Relaxed point defects in TiSnO4 (Cmmm)

Each is one defect in a periodic cell, named by the atoms that it adds and removes. Nearby atoms may have rearranged, and its site needn't be the most stable one. Unless it was free, the lattice is the bulk crystal's, which may come from another functional.

Nb in place of one Ti atom (NbO52Sn13Ti12, charge +1), loosely relaxed in HSE06:
78
Lattice="-6.6187 6.6434 3.0713 3.3094 3.3217 9.214 3.3094 9.9651 0" pbc="T T T"
Nb 0 0.002 0.003
O 0 1.264 1.526
Sn -0.001 3.347 1.533
O 0.004 5.416 1.533
O 0.001 7.894 1.536
Sn -0.034 9.973 1.547
O 0.001 12.046 1.533
Ti -3.317 9.944 3.014
O -1.341 3.331 3.068
O 1.349 3.327 3.062
O -4.613 6.639 3.07
O -1.953 6.641 3.073
O 1.969 6.637 3.071
Ti 0.011 6.652 3.12
O -5.275 9.965 3.067
O -1.352 9.96 3.081
O 1.346 9.967 3.059
O -1.965 13.279 3.07
Ti 0.005 13.28 3.068
Ti 3.311 9.963 3.188
Sn 0.008 3.33 4.596
O 0.005 5.41 4.61
Sn -3.276 6.633 4.621
O 0.005 7.886 4.609
O -3.311 8.713 4.602
O 3.308 8.724 4.599
Sn 0.007 9.967 4.602
O -3.314 11.191 4.604
O 3.311 11.21 4.603
O 0.002 12.046 4.601
Sn -3.307 13.261 4.606
O -0.005 14.525 4.603
O -3.307 15.343 4.602
O 1.342 3.323 6.144
O 1.968 6.651 6.142
Ti -3.304 9.96 6.06
O -1.341 9.959 6.137
O 1.342 9.968 6.143
O -1.966 13.276 6.139
Ti -0.007 13.282 6.122
O 1.962 13.29 6.123
O -1.34 16.608 6.137
O -1.959 6.64 6.159
Ti 0.007 6.646 6.171
Ti 3.305 9.977 6.235
O 3.309 4.584 7.681
O 0.007 5.404 7.679
Sn 3.308 6.667 7.676
O 0.001 7.884 7.681
O -3.31 8.718 7.68
O 3.315 8.736 7.679
Sn -0.006 9.964 7.678
O -3.306 11.2 7.677
O 3.312 11.218 7.674
O -0.003 12.043 7.672
Sn -3.309 13.284 7.675
Sn 3.278 13.297 7.662
O -0.004 14.519 7.672
Sn -0.007 16.598 7.685
Ti -3.31 9.957 9.105
Ti -0.004 6.649 9.222
O 1.966 6.65 9.212
O -1.343 9.962 9.222
O 1.355 9.969 9.2
O 5.278 9.965 9.214
O -1.969 13.289 9.209
Ti -0.011 13.28 9.175
O 1.954 13.288 9.209
O 4.615 13.288 9.211
O -1.348 16.6 9.218
O 1.343 16.598 9.213
Ti 3.318 9.979 9.282
O 0.002 7.883 10.748
Sn 0.036 9.956 10.734
O 0.001 12.034 10.747
O -0.003 14.512 10.746
Sn 0.003 16.581 10.747
O 0.002 18.667 10.75

Nb in place of one Ti atom (NbO52Sn13Ti12, atomic moments summing to 0.9 μB), loosely relaxed in HSE06:
78
Lattice="-6.6187 6.6434 3.0713 3.3094 3.3217 9.214 3.3094 9.9651 0" pbc="T T T"
Sn -0.004 3.335 1.535
O 0.002 5.415 1.531
O -0.003 7.896 1.524
Sn -0.035 9.973 1.546
O 0.001 12.048 1.528
O -0.004 1.255 1.561
O -1.346 3.33 3.07
O 1.333 3.327 3.06
O -4.61 6.632 3.063
O -1.948 6.635 3.066
Ti 0.017 6.643 3.122
O 1.963 6.658 3.059
Ti -3.32 9.944 3.12
O -5.282 9.979 3.07
O -1.347 9.964 3.079
O 1.34 9.965 3.06
Ti 3.315 9.951 3.14
O -1.961 13.264 3.068
Ti 0.001 13.285 3.089
Sn 0.004 3.323 4.601
O 0.012 5.406 4.598
Sn -3.276 6.64 4.613
O 0.005 7.885 4.605
O -3.311 8.702 4.57
O 3.309 8.724 4.607
Sn 0.009 9.969 4.604
O -3.311 11.198 4.573
O 3.312 11.208 4.605
O 0.004 12.048 4.604
Sn -3.305 13.26 4.602
O -0.005 14.529 4.594
O -3.316 15.345 4.631
O 1.32 3.325 6.148
O -1.947 6.615 6.14
O 1.97 6.645 6.139
O -1.331 9.959 6.128
O 1.352 9.967 6.139
O -1.963 13.299 6.13
O 1.948 13.296 6.119
O -1.344 16.583 6.121
Ti 0.01 6.646 6.176
Ti -3.308 9.963 6.192
Ti 3.315 9.993 6.196
Ti -0.014 13.291 6.15
O -3.308 8.678 7.57
O -3.307 11.241 7.571
O 0.005 5.406 7.68
Sn 3.308 6.701 7.677
O 0.003 7.884 7.672
O 3.322 8.748 7.669
Sn -0.001 9.969 7.667
O 3.311 11.223 7.671
O -0.002 12.044 7.668
Sn -3.31 13.291 7.666
Sn 3.264 13.298 7.656
O -0.004 14.521 7.675
Sn -0.004 16.593 7.664
O 3.308 4.638 7.756
Ti -0.005 6.654 9.237
O 1.961 6.671 9.217
Ti -3.307 9.959 9.17
O -1.316 9.958 9.219
O 1.365 9.96 9.188
O 5.275 9.951 9.214
O -1.975 13.28 9.206
Ti -0.016 13.266 9.229
O 1.955 13.289 9.208
O 4.606 13.29 9.209
O -1.339 16.61 9.209
O 1.342 16.607 9.206
Ti 3.323 9.98 9.272
O 0 7.885 10.749
Sn 0.048 9.964 10.73
O 0.005 12.031 10.737
O -0.007 14.501 10.734
Sn 0.003 16.541 10.747
O -0.001 18.606 10.828
Nb -3.309 9.962 12.25
